Relaxed structures from a DFT study of these cases:
- an O vacancy with added H near the interface of amorphous Al2O3 on amorphous InGa3Zn2O8
- an O vacancy near the interface of amorphous Al2O3 on amorphous InGa3Zn2O8

They can include metastable forms and reference structures, such as a clean host or a free molecule. Learned potentials proposed many of the starting structures, and made any amorphous part.

A periodic cell (Al52Ga30HIn10O157Zn20, charge +3), relaxed in r2SCAN:
270
Lattice="11 0 0 0 11 0 0 0 25.3497" pbc="T T T"
Ga 8.339 3.871 0.228
O 7.758 9.373 0.301
O 0.247 9.889 0.293
In 2.491 3.916 0.448
Zn 3.56 0.722 0.599
Zn 7.186 0.251 0.665
O 5.542 7.203 0.789
Ga 9.526 9.113 0.944
Ga 5.509 5.257 1.053
Ga 3.414 7.343 1.073
O 8.893 5.421 1.224
O 3.65 5.458 1.22
O 1.474 7.705 1.232
O 5.753 3.158 1.26
In 10.932 6.174 1.288
O 3.369 10.042 1.545
O 9.015 2.78 1.57
Zn 10.936 2.855 1.635
O 0.371 0.977 1.735
O 2.978 2.276 1.687
Zn 1.514 9.669 1.854
O 8.873 10.548 2.216
O 0.772 4.414 2.349
O 9.773 7.804 2.346
O 5.966 0.224 2.42
Ga 5.941 2.092 2.696
Zn 8.206 6.41 2.759
O 5.911 5.542 2.917
O 3.839 7.838 2.918
Ga 10.279 0.368 3.082
Ga 4.268 10.132 3.111
Zn 8.698 3.705 3.164
O 7.18 7.922 3.318
Ga 2.781 1.985 3.457
O 0.386 9.809 3.49
Ga 5.502 7.305 3.588
In 7.298 9.924 3.59
O 7.302 2.471 3.847
O 4.57 2.568 3.947
O 0.862 6.653 3.863
Ga 10.694 8.07 3.932
O 3.059 0.259 4.007
Zn 4.656 4.607 3.977
Ga 1.173 4.757 4.112
O 9.974 1.76 4.287
O 8.723 5.215 4.268
Zn 2.677 7.127 4.399
O 5.311 9.54 4.502
O 1.7 2.785 4.671
O 2.968 5.141 4.722
Zn 1.684 10.349 4.892
Ga 8.239 1.526 5.134
O 8.527 10.665 5.082
O 4.981 7.102 5.414
O 2.531 8.686 5.628
Ga 5.294 2.445 5.68
O 5.825 4.218 5.712
O 10.241 8.08 5.693
Zn 10.783 2.677 5.826
O 0.4 4.553 5.846
O 6.511 1.122 5.959
In 7.81 4.847 6.091
Ga 4.345 8.731 6.127
O 0.507 10.453 6.386
O 8.686 2.804 6.492
In 2.362 3.839 6.582
Zn 10.683 6.248 6.585
Zn 4.81 5.699 6.723
In 9.297 9.703 6.779
O 3.954 2.305 6.942
Ga 1.052 8.683 7.102
O 4.513 10.291 7.171
Ga 6.266 10.78 7.177
O 9.03 5.792 7.404
O 7.223 9.249 7.38
O 1.272 6.92 7.452
Zn 1.668 0.495 7.561
O 1.045 2.298 7.585
O 3.445 5.016 7.842
O 6.344 5.723 7.958
O 4.234 7.932 8.079
O 9.206 0.355 8.221
O 10.455 8.848 8.299
O 2.028 9.756 8.387
In 8.13 2.169 8.461
O 6.245 1.048 8.635
Ga 4.547 1.891 8.647
Zn 2.691 6.567 8.714
In 6.369 7.734 8.713
Ga 3.86 9.666 8.929
Zn 8.947 5.064 9.146
O 3.542 0.587 9.407
Ga 0.519 2.61 9.357
O 9.801 3.201 9.425
Ga 5.817 4.819 9.538
O 7.402 3.834 9.672
Ga 9.774 7.987 9.709
O 4.631 3.343 9.824
Ga 9.614 0.092 9.999
O 7.995 7.86 10.004
O 1.723 3.829 10.055
Zn 1.142 10.132 10.082
O 10.104 6.254 10.182
O 5.402 9.307 10.177
O 0.294 0.994 10.354
O 5.472 6.415 10.402
Zn 6.398 0.048 10.472
O 8.147 1.008 10.633
O 2.009 6.702 10.588
O 10.363 9.566 10.846
Ga 3.206 3.274 11.017
O 2.742 9.517 10.957
In 0.577 5.285 11.195
Zn 3.546 0.205 11.416
In 8.752 2.938 11.479
Ga 5.3 7.85 11.564
O 5.287 0.891 11.83
Zn 8.182 6.878 11.786
O 2.49 1.756 11.883
Ga 2.298 7.973 11.861
O 10.788 3.431 12.015
O 8.434 5.006 12.164
Ga 0.554 1.54 12.446
O 6.707 7.943 12.641
O 3.817 3.826 12.663
O 3.864 7.58 12.725
O 9.172 8.243 12.88
Ga 10.54 9.492 12.865
O 9.718 1.277 12.987
O 7.261 2.875 13.107
H 4.012 4.68 13.091
O 0.932 8.197 13.103
O 0.974 10.758 13.134
Ga 6.255 1.383 13.252
O 0.448 5.59 13.295
Al 8.011 4.37 13.726
Zn 3.099 2.276 13.774
Al 0.031 3.99 13.846
Ga 7.722 8.961 13.816
O 1.099 2.611 13.942
O 6.888 10.675 13.889
Al 0.591 6.974 14.358
Al 3.806 7.45 14.549
O 9.444 3.82 14.613
O 9.661 10.052 14.554
O 7.442 5.678 14.725
Al 1.839 10.37 14.693
Ga 9.568 0.908 14.797
O 4.187 5.605 14.805
O 3.241 9.245 14.852
O 5.515 1.624 15.044
O 2.137 6.767 15.114
O 5.548 7.614 15.133
O 2.421 0.943 15.208
O 3.181 3.355 15.544
Al 5.795 5.854 15.498
O 10.238 7.307 15.479
Al 6.482 0.183 15.552
Al 2.61 5.106 15.704
O 8.02 8.406 15.734
Al 1.44 2.416 15.766
O 0.774 4.249 15.761
Al 8.56 6.612 15.866
O 0.716 9.711 15.939
O 8.124 0.583 16.025
Al 9.989 9.043 16.027
O 10.62 1.86 16.072
Al 4.761 2.843 16.18
Al 9.888 3.617 16.417
O 5.84 4.232 16.424
O 5.622 9.951 16.361
Al 3.95 9.483 16.466
Al 6.293 8.276 16.665
O 9.052 5.215 16.89
O 6.886 6.466 17.048
O 8.182 2.963 17.08
O 4.165 7.897 17.177
Al 7.361 4.503 17.344
O 2.921 10.479 17.404
O 2.643 5.372 17.479
Al 8.082 1.334 17.625
O 1.686 2.446 17.649
Al 1.253 9.746 17.642
O 4.417 2.037 17.688
O 10.191 9.199 17.958
Al 2.858 1.123 18.113
Al 2.951 7.054 18.111
O 10.53 3.534 18.183
O 1.493 8.087 18.151
O 6.597 0.65 18.271
Al 1.289 4.415 18.286
O 6.873 8.631 18.326
Al 0.043 1.814 18.499
O 0.226 5.819 18.525
O 0.969 0.198 18.615
O 9.457 0.884 18.591
Al 9.555 5.161 18.909
Al 7.332 6.953 18.873
Al 10.869 7.518 18.881
O 9.091 6.984 18.964
O 7.59 4.909 19.05
Al 5.291 1.629 19.242
Al 9.528 10.258 19.338
Al 6.447 10.103 19.354
O 3.569 0.99 19.739
O 4.815 9.418 19.706
O 3.505 6.832 19.756
O 1.974 4.259 19.999
O 6.039 6.531 20.034
O 6.101 2.998 20.123
O 0.608 1.918 20.21
O 8.028 10.013 20.19
Al 1.021 0.154 20.5
Al 6.246 4.795 20.52
O 5.906 0.544 20.619
O 9.845 4.797 20.626
O 0.273 7.568 20.611
O 2.194 9.792 20.61
Al 4.972 7.874 20.656
Al 3.86 10.493 20.734
Al 3.006 5.519 20.792
O 10.494 10.308 20.778
Al 1.361 3.087 21.225
O 4.442 4.643 21.382
Al 6.679 1.914 21.503
Al 0.082 5.917 21.492
Al 1.8 8.18 21.53
O 6.303 8.595 21.669
O 1.839 6.257 21.889
O 3.648 8.208 21.905
Al 7.675 9.576 21.891
O 8.35 2.376 22.018
O 7.268 4.924 22.039
O 2.734 2.504 22.244
Al 8.986 4.278 22.154
O 1.051 0.419 22.281
O 0.401 3.988 22.366
O 4.005 10.996 22.503
Al 10.679 10.169 22.612
Al 4.191 3.434 22.673
O 9.831 6.084 22.737
O 9.152 9.059 22.74
O 7.193 0.087 22.893
O 5.689 2.498 22.862
Al 2.529 0.872 23.024
O 0.873 8.819 23.043
Al 8.504 1.349 23.497
Al 6.624 5.755 23.484
O 5.049 6.378 23.473
Al 4.235 7.889 23.517
Al 5.464 10.787 23.527
Al 9.276 7.481 23.579
O 10.008 0.468 23.893
O 9.302 3.845 23.967
Al 0.072 3.981 24.07
O 7.619 7.099 24.104
O 5.395 9.138 24.176
O 4.063 3.444 24.448
O 2.132 0.553 24.673
O 2.908 7.968 24.672
Al 5.758 2.642 24.789
Al 1.088 8.358 24.796
O 7.562 1.934 24.9
O 6.637 4.567 24.881
O 5.275 0.827 24.975
O 0.931 5.176 25.028
O 10.287 7.7 25.025
O 0.563 2.594 25.052
Al 6.579 8.176 25.092
Al 0.418 0.741 25.207

A periodic cell (Al52Ga30HIn10O157Zn20, charge +3), relaxed in r2SCAN:
270
Lattice="11 0 0 0 11 0 0 0 25.3497" pbc="T T T"
Ga 8.343 3.808 0.167
O 7.801 9.346 0.264
O 0.286 9.841 0.29
In 2.513 3.839 0.372
Zn 3.603 0.598 0.735
O 5.546 7.133 0.705
Zn 7.484 0.314 0.76
Ga 9.554 9.082 0.902
Ga 5.618 5.221 0.974
Ga 3.478 7.31 1.085
O 5.79 3.19 1.19
O 8.89 5.37 1.156
In 10.93 6.153 1.237
O 1.52 7.648 1.246
O 3.695 5.345 1.33
O 9.018 2.707 1.511
Zn 10.964 2.828 1.622
O 0.387 0.952 1.71
O 2.979 2.271 1.695
O 3.35 9.976 1.767
Zn 1.474 9.619 1.887
O 8.935 10.508 2.16
O 6.261 0.39 2.317
O 9.805 7.789 2.299
O 0.674 4.446 2.352
Ga 6.027 2.167 2.653
Zn 8.242 6.444 2.657
O 5.944 5.435 2.89
O 3.957 7.709 2.92
Ga 10.292 0.356 3.065
Zn 8.767 3.722 3.062
Zn 4.17 4.655 3.24
O 7.181 7.913 3.268
Ga 2.805 1.992 3.484
Ga 3.902 9.762 3.51
In 7.237 9.946 3.529
O 0.375 9.827 3.553
Ga 5.595 7.129 3.654
O 4.595 2.74 3.818
O 7.289 2.672 3.918
Ga 10.605 8.116 3.945
O 0.805 6.734 3.976
O 3.006 0.327 4.122
Ga 1.034 4.825 4.107
O 8.942 5.265 4.106
O 9.991 1.783 4.212
Zn 2.661 7.104 4.413
O 1.651 2.846 4.615
O 2.905 5.165 4.578
O 5.404 9.641 4.591
Zn 1.611 10.398 5.005
O 8.55 10.673 5.003
Ga 8.271 1.535 5.067
O 2.9 8.87 5.103
Ga 5.507 2.702 5.454
O 5.097 7.075 5.46
O 10.01 8.146 5.651
O 6.5 1.178 5.809
Zn 10.867 2.657 5.813
O 0.399 4.648 5.873
In 8.117 4.849 5.927
O 6.163 4.265 6.084
Ga 4.48 8.723 6.126
O 8.83 2.788 6.411
In 2.412 3.924 6.444
Zn 10.792 6.455 6.542
O 4.064 2.507 6.663
O 0.818 10.553 6.669
Zn 5.024 5.701 6.821
In 9.015 9.618 6.776
O 4.289 10.441 7.135
Ga 6.077 10.927 7.054
O 9.121 5.892 7.327
O 1.382 7.248 7.374
O 6.978 9.365 7.375
O 1.079 2.393 7.5
Ga 0.955 8.971 7.615
Zn 2.066 0.679 7.679
O 3.432 5.112 7.755
O 4.209 7.996 8.031
O 9.235 0.36 8.12
O 6.353 5.993 8.233
O 10.251 8.889 8.337
In 8.211 2.225 8.355
Ga 4.657 2.259 8.364
O 6.236 1.263 8.457
Zn 2.694 6.611 8.706
Ga 3.859 9.667 8.835
O 2.033 9.878 8.896
Zn 8.937 5.182 9.049
In 6.244 7.926 9.035
O 3.273 1.315 9.185
Ga 0.507 2.658 9.24
O 9.833 3.311 9.318
O 7.45 3.897 9.637
Ga 5.873 4.915 9.656
O 4.709 3.45 9.811
Ga 9.718 0.092 9.878
Ga 9.793 8.047 9.861
O 5.35 9.76 9.895
O 1.719 3.724 10.147
O 8.005 7.994 10.098
Zn 6.533 0.264 10.239
O 10.138 6.281 10.166
O 0.308 1.099 10.428
O 8.276 1.121 10.463
Ga 3.174 2.656 10.547
O 5.353 6.365 10.646
O 1.988 6.759 10.615
Zn 1.369 10.399 10.718
O 10.406 9.62 10.884
In 0.6 5.255 11.19
In 8.642 3.091 11.343
O 2.902 9.501 11.407
O 5.591 0.908 11.792
Zn 8.139 6.925 11.779
Zn 4.117 10.818 11.758
O 2.977 1.615 12.009
O 10.648 3.417 12.03
Ga 2.362 7.868 12.039
O 8.395 5.078 12.152
Ga 5.28 6.745 12.427
Ga 0.244 1.555 12.48
O 6.603 7.926 12.611
O 9.095 8.25 12.913
Ga 10.435 9.496 12.907
O 0.89 10.784 13.034
O 9.522 1.153 13.053
O 7.313 2.868 13.063
O 3.642 7.149 13.11
O 0.906 8.248 13.229
Ga 6.483 1.3 13.292
H 5.005 4.495 13.261
O 0.425 5.575 13.286
O 5.732 5.114 13.379
Al 7.941 4.419 13.711
Zn 3.028 1.963 13.839
O 1.056 2.559 13.854
Al 10.979 3.976 13.859
Ga 7.594 8.814 13.88
O 6.879 10.569 13.968
Al 0.512 6.947 14.395
O 9.394 3.804 14.619
O 9.706 10.016 14.636
Al 1.718 10.228 14.636
O 7.594 5.74 14.795
O 3.192 9.228 14.839
Ga 9.492 0.841 14.863
O 5.505 1.536 15.014
Al 3.645 7.347 14.983
O 5.563 7.509 15.113
O 2.251 0.802 15.226
O 4.048 5.589 15.287
Al 5.797 5.699 15.258
O 1.94 6.677 15.3
O 3.159 3.214 15.424
O 10.197 7.277 15.543
Al 6.437 0.107 15.615
Al 1.355 2.316 15.748
O 0.737 4.14 15.715
Al 2.467 4.993 15.796
O 8.003 8.391 15.785
Al 8.579 6.585 15.986
O 0.714 9.608 15.994
O 8.073 0.532 16.076
O 10.565 1.814 16.069
Al 4.767 2.804 16.122
Al 9.975 9.001 16.092
O 5.94 4.123 16.267
Al 9.845 3.564 16.426
O 5.575 9.844 16.375
Al 3.881 9.503 16.453
Al 6.329 8.179 16.631
O 9.084 5.164 16.97
O 3.872 7.818 16.952
O 8.176 2.927 17.109
O 6.919 6.408 17.106
Al 7.347 4.487 17.324
O 2.902 10.461 17.464
O 1.651 2.356 17.626
O 2.522 5.242 17.561
Al 8.044 1.308 17.662
O 4.412 2.031 17.657
Al 1.245 9.696 17.687
O 10.121 9.151 17.996
Al 2.866 1.12 18.105
Al 2.82 6.962 18.084
O 10.535 3.474 18.202
O 1.416 8.044 18.233
O 6.549 0.591 18.252
O 6.796 8.562 18.327
Al 1.215 4.35 18.404
Al 0.026 1.753 18.528
O 9.419 0.871 18.627
O 0.187 5.775 18.643
O 0.883 0.118 18.657
Al 9.504 5.109 18.941
Al 7.29 6.903 18.892
O 9.043 6.934 19.02
Al 10.804 7.483 18.956
O 7.556 4.83 19.061
Al 5.275 1.583 19.228
Al 6.413 10.036 19.356
Al 9.527 10.244 19.36
O 3.558 0.974 19.729
O 3.492 6.78 19.695
O 4.762 9.365 19.67
O 1.989 4.181 20.04
O 6.007 6.467 20.043
O 6.097 2.919 20.122
O 0.619 1.874 20.232
O 8.01 9.974 20.172
Al 1.007 0.113 20.535
Al 6.236 4.725 20.5
O 5.864 0.467 20.599
O 9.825 4.719 20.649
Al 4.943 7.827 20.626
O 2.184 9.764 20.627
O 0.215 7.545 20.68
Al 3.861 10.466 20.725
Al 3.014 5.481 20.77
O 10.466 10.3 20.825
Al 1.397 3.013 21.262
O 4.443 4.587 21.347
Al 6.67 1.816 21.497
Al 0.081 5.844 21.508
Al 1.784 8.14 21.535
O 6.293 8.562 21.614
O 1.844 6.226 21.856
O 3.637 8.149 21.886
Al 7.669 9.532 21.876
O 8.344 2.315 21.985
O 7.263 4.872 22.012
Al 8.95 4.191 22.137
O 1.062 0.385 22.325
O 2.762 2.432 22.277
O 0.464 3.972 22.363
O 4.011 10.928 22.498
Al 4.21 3.395 22.646
Al 10.679 10.128 22.641
O 9.147 9.02 22.741
O 5.69 2.441 22.841
O 9.841 6.011 22.768
O 7.183 0.063 22.857
Al 2.56 0.801 23.068
O 0.894 8.788 23.061
Al 6.637 5.745 23.429
O 5.052 6.337 23.413
Al 8.516 1.31 23.472
Al 4.256 7.854 23.491
Al 9.293 7.438 23.564
Al 5.46 10.772 23.553
O 10.009 0.425 23.919
O 9.33 3.733 23.923
Al 0.09 3.95 24.048
O 7.625 7.085 24.067
O 5.411 9.106 24.156
O 4.104 3.489 24.414
O 2.186 0.495 24.73
O 2.951 7.918 24.684
Al 5.742 2.578 24.758
O 6.69 4.553 24.804
Al 1.133 8.319 24.802
O 5.181 0.833 24.944
O 7.556 1.894 24.859
O 0.61 2.564 25.03
O 0.967 5.136 25.01
O 10.323 7.657 25.003
Al 6.607 8.168 25.071
Al 0.461 0.703 25.211

A periodic cell (Al52Ga30HIn10O157Zn20, charge +1), relaxed in r2SCAN:
270
Lattice="11 0 0 0 11 0 0 0 25.3497" pbc="T T T"
Ga 8.354 3.91 0.236
O 7.858 9.38 0.228
O 0.272 9.907 0.288
In 2.505 3.901 0.438
Zn 7.552 0.333 0.724
Zn 3.595 0.674 0.684
O 5.596 7.188 0.728
Ga 9.575 9.091 0.934
Ga 5.528 5.226 0.967
Ga 3.431 7.34 1.001
O 5.776 3.187 1.212
O 3.671 5.467 1.162
O 8.943 5.466 1.16
O 1.508 7.728 1.199
In 10.977 6.191 1.259
O 8.967 2.82 1.612
O 2.976 2.286 1.677
Zn 10.911 2.87 1.694
O 3.283 10.094 1.721
O 0.35 0.989 1.77
Zn 1.431 9.702 1.904
O 8.968 10.557 2.144
O 6.251 0.345 2.185
O 0.777 4.458 2.328
O 9.853 7.798 2.335
Ga 6.016 2.09 2.627
O 5.993 5.496 2.805
Zn 8.289 6.401 2.764
O 3.921 7.813 2.781
O 7.244 7.992 3.106
Ga 10.272 0.385 3.162
Zn 8.673 3.67 3.276
Ga 5.61 7.273 3.333
Ga 3.849 9.851 3.44
Ga 2.798 2.006 3.456
In 7.273 10.008 3.472
O 0.358 9.831 3.599
O 7.262 2.449 3.941
O 4.622 2.534 3.872
Zn 4.755 4.569 3.913
O 0.923 6.71 3.874
Ga 10.692 8.07 3.971
O 2.865 0.336 4.126
Ga 1.243 4.803 4.083
O 9.984 1.858 4.291
O 8.706 5.237 4.304
Zn 2.774 7.124 4.308
O 5.407 9.759 4.403
O 1.733 2.935 4.592
O 3.084 5.204 4.682
O 8.635 10.681 4.941
O 2.941 8.896 5.032
Zn 1.594 10.323 5.096
Ga 8.279 1.523 5.216
O 5.157 7.2 5.164
Ga 5.433 2.431 5.579
O 5.868 4.236 5.638
O 10.066 8.033 5.672
O 0.498 4.694 5.833
Zn 10.676 2.904 5.864
Ga 4.609 8.835 5.964
O 6.617 1.141 6.121
In 7.792 4.974 6.198
Zn 4.784 5.846 6.42
O 8.724 2.863 6.512
In 2.412 3.871 6.538
Zn 10.735 6.324 6.617
In 9.099 9.582 6.705
O 0.621 10.34 6.707
O 3.99 2.398 6.76
O 4.51 10.424 7.005
O 7.074 9.156 7.205
Ga 6.29 10.803 7.392
O 0.918 2.446 7.452
O 9.165 5.733 7.482
O 1.321 7.067 7.475
Zn 1.667 0.655 7.604
O 6.314 5.965 7.649
O 3.619 5.077 7.757
O 4.228 8.006 7.765
Ga 0.863 8.774 7.752
O 8.829 0.263 8.081
Ga 4.433 1.897 8.475
In 8.004 2.216 8.491
O 10.134 8.929 8.499
O 6.104 1.143 8.718
Zn 2.874 6.712 8.671
In 6.197 7.794 8.749
Ga 3.868 9.73 8.68
O 3.119 0.716 8.897
O 2.057 9.437 8.941
Ga 5.461 4.809 8.956
Ga 0.319 2.684 9.224
O 7.128 3.988 9.187
Zn 8.816 5.132 9.265
O 9.615 3.215 9.564
O 5.487 9.65 9.631
O 4.488 3.284 9.678
O 1.555 3.937 9.792
Ga 9.553 10.91 9.788
O 0.176 0.886 9.866
O 7.842 7.318 9.932
Ga 9.576 7.904 9.917
O 4.895 6.27 9.963
O 10.237 6.249 10.236
Zn 1.836 10.979 10.294
Zn 6.279 0.183 10.619
O 8.178 0.979 10.575
O 2.278 6.89 10.698
Ga 3.033 3.349 10.774
O 9.792 9.464 11.025
In 0.801 5.365 11.197
O 2.922 9.825 11.345
O 2.369 1.767 11.502
In 8.973 2.631 11.666
Ga 4.23 6.376 11.689
Zn 7.696 6.41 11.659
Ga 2.162 8.318 11.927
O 5.245 0.898 12.039
O 10.985 3.386 12.093
O 3.293 4.687 12.07
O 8.445 4.717 12.088
O 5.941 6.867 12.417
Zn 3.534 0.232 12.493
Ga 0.866 1.594 12.672
Ga 9.799 9.061 12.867
O 10.042 1.173 13.011
O 3.444 7.502 13.03
O 8.436 7.826 12.972
O 0.584 8.277 12.986
Ga 5.582 2.241 13.27
O 7.383 2.695 13.315
O 0.591 5.598 13.284
O 1.758 0.095 13.467
Zn 3.421 3.226 13.541
Ga 6.661 8.249 13.478
Al 8.079 4.267 13.732
O 6.612 10.028 13.71
Al 0.176 4.004 13.845
O 1.483 2.76 14.012
H 4.266 5.325 14.009
Al 0.697 7.022 14.257
O 9.814 9.922 14.505
O 9.572 3.858 14.583
O 7.534 5.624 14.734
Ga 9.646 0.771 14.777
Al 3.722 7.58 14.837
O 4.282 5.707 14.9
O 5.526 1.467 15.118
O 5.794 7.638 15.095
O 3.382 9.375 15.053
Al 2.001 10.521 15.094
O 2.113 6.76 15.238
Al 6.481 10.96 15.16
O 10.383 7.231 15.382
O 3.233 3.496 15.632
Al 5.956 5.853 15.613
O 8.093 0.456 15.822
O 0.772 4.271 15.813
Al 8.778 6.531 15.774
Al 1.533 2.502 15.87
Al 2.426 5.113 15.888
O 2.388 0.961 16.037
O 10.673 1.865 15.974
Al 10.065 8.939 16.037
O 8.348 8.249 16.11
O 0.765 9.667 16.073
Al 4.794 2.745 16.165
Al 9.882 3.555 16.402
O 5.885 4.17 16.377
O 5.802 9.878 16.412
Al 6.676 8.316 16.689
Al 4.139 9.428 16.683
O 9.046 5.164 16.885
O 4.047 7.671 16.902
O 8.183 2.861 16.97
O 6.793 6.418 17.128
Al 7.392 4.4 17.342
Al 8.03 1.2 17.459
O 2.615 5.328 17.607
O 4.409 2.019 17.689
O 3.023 10.22 17.678
O 1.647 2.595 17.784
Al 1.281 9.649 17.795
Al 2.805 1.053 17.937
Al 2.95 6.998 18.136
O 10.284 9.121 18.085
O 10.419 3.483 18.207
O 1.494 7.971 18.236
O 6.616 0.616 18.317
O 9.454 0.8 18.441
Al 1.282 4.341 18.422
O 6.912 8.579 18.428
Al 0.016 1.806 18.521
O 1.014 0.237 18.575
O 0.204 5.74 18.59
Al 7.333 6.872 18.902
Al 9.544 5.074 18.965
O 9.081 6.888 19.043
Al 10.848 7.448 18.959
O 7.6 4.797 19.052
Al 5.242 1.585 19.225
Al 9.549 10.248 19.338
Al 6.465 10.086 19.399
O 3.504 0.961 19.68
O 4.817 9.365 19.659
O 3.566 6.8 19.754
O 6.076 2.932 20.135
O 1.981 4.256 20.102
O 6.058 6.46 20.065
O 0.563 1.921 20.238
O 8.058 10.074 20.219
Al 1.081 0.174 20.479
Al 6.238 4.721 20.531
O 5.823 0.482 20.622
Al 5.005 7.845 20.646
O 2.191 9.757 20.579
O 9.867 4.726 20.681
O 0.269 7.516 20.678
Al 3.871 10.484 20.681
Al 3.04 5.52 20.835
O 10.536 10.342 20.762
Al 1.387 3.034 21.274
O 4.465 4.616 21.387
Al 6.668 1.833 21.498
Al 1.811 8.172 21.544
Al 0.126 5.847 21.554
O 6.35 8.592 21.608
O 1.886 6.271 21.928
O 3.678 8.205 21.88
Al 7.703 9.582 21.897
O 8.347 2.36 21.982
O 7.274 4.9 22.032
Al 8.959 4.228 22.16
O 1.103 0.428 22.268
O 2.775 2.463 22.266
O 0.484 3.994 22.407
O 4.006 10.939 22.482
Al 10.714 10.197 22.596
Al 4.217 3.414 22.675
O 9.192 9.069 22.72
O 7.193 0.113 22.849
O 5.708 2.477 22.849
O 9.858 6.051 22.776
O 0.907 8.851 23.041
Al 2.575 0.834 23.056
O 5.073 6.393 23.417
Al 8.531 1.372 23.475
Al 6.65 5.777 23.455
Al 4.283 7.914 23.489
Al 5.463 10.81 23.534
Al 9.316 7.488 23.564
O 10.034 0.488 23.876
O 9.316 3.78 23.954
Al 0.081 3.978 24.089
O 7.647 7.123 24.054
O 5.454 9.147 24.147
O 4.1 3.503 24.434
O 2.951 8.019 24.638
O 2.15 0.556 24.705
Al 5.754 2.606 24.777
O 6.686 4.585 24.834
Al 1.125 8.4 24.791
O 5.163 0.876 24.901
O 7.578 1.921 24.874
O 0.964 5.179 25.008
O 10.338 7.713 24.998
O 0.556 2.603 25.093
Al 6.643 8.204 25.082
Al 0.444 0.759 25.245
